Relaxed crystal structures

Zr4CuSi (P4/mcc), relaxed in r2SCAN:
{"group": "P4/mcc", "cell": {"a": 6.642, "c": 5.246}, "sites": [["Zr", "8m", 0.1569, 0.3455, 0], ["Cu", "2a", 0, 0, 0.25], ["Si", "2c", 0.5, 0.5, 0.25]]}
